Monoclinic Ba2Ti3O8 from first principles

This crystal was modelled from Pb2Ti3O8 (C2/m; itself a constructed crystal) by replacing Pb by Ba.

We optimised the atoms and lattice with plane-wave HSE06 in our DFT code, keeping the symmetry. We then ran rSCAN (VASP) on the result. For comparison we relaxed it with r2SCAN (our DFT code) and the machine-learned potential SevenNet-l3i5.

Computing times, on virtual CPUs of a shared AMD EPYC server
Method | k-points | One run
HSE06 (our DFT code) | 5×5×5 | 61 s on 4 CPUs
r2SCAN (our DFT code) | 5×5×5 | 77 s on 1 CPU
rSCAN (VASP) | 5×5×5 | not given
MVS (VASP) | 5×5×5 | not given
SevenNet-l3i5 | n/a | under 1 s on 1 CPU
One run is the wall time to compute the 13-atom cell from scratch, at fixed geometry with those k-points, plus any analysis of its bands, orbitals and charges, which differs between methods.

A machine-learned potential finds that this structure, once disturbed, distorts and gains at least 23 meV per atom.

The crystal is monoclinic (C2/m). Its primitive cell in extended XYZ format, in Å:
13
Lattice="-5.6386 -2.6086 -3.087 -5.6386 -2.6086 3.087 -0.4495 5.1426 0" pbc="T T T"
O -1.19 1.566 0
O -10.537 -1.64 0
O -4.784 0.572 0
O -6.943 -0.647 0
O -7.026 1.457 -1.758
O -4.7 -1.532 1.758
O -4.7 -1.532 -1.758
O -7.026 1.457 1.758
Ti 0 0 0
Ti -5.863 -0.037 -1.456
Ti -5.863 -0.037 1.456
Ba -3.508 2.8 0
Ba -8.219 -2.875 0

Ba has 6 O at 2.54 to 2.80 Å; Ti has 6 O at 1.91 to 2.15 Å.

At 0 K, HSE06 finds it unstable, with imaginary vibration at the zone centre (down to 82i cm⁻¹).

Band gap (eV): HSE06 gives 4.36, r2SCAN gives 3.09, rSCAN gives 3.12
Formation energy (eV/atom): HSE06 gives −3.193, r2SCAN gives −3.328, SevenNet-l3i5 gives −3.041
Volume per atom (Å³): HSE06 gives 14.33, r2SCAN gives 14.44, SevenNet-l3i5 gives 14.89
Harmonic-mean hole mass (m_e): r2SCAN gives 1.96

In HSE06 the gap is nearly direct.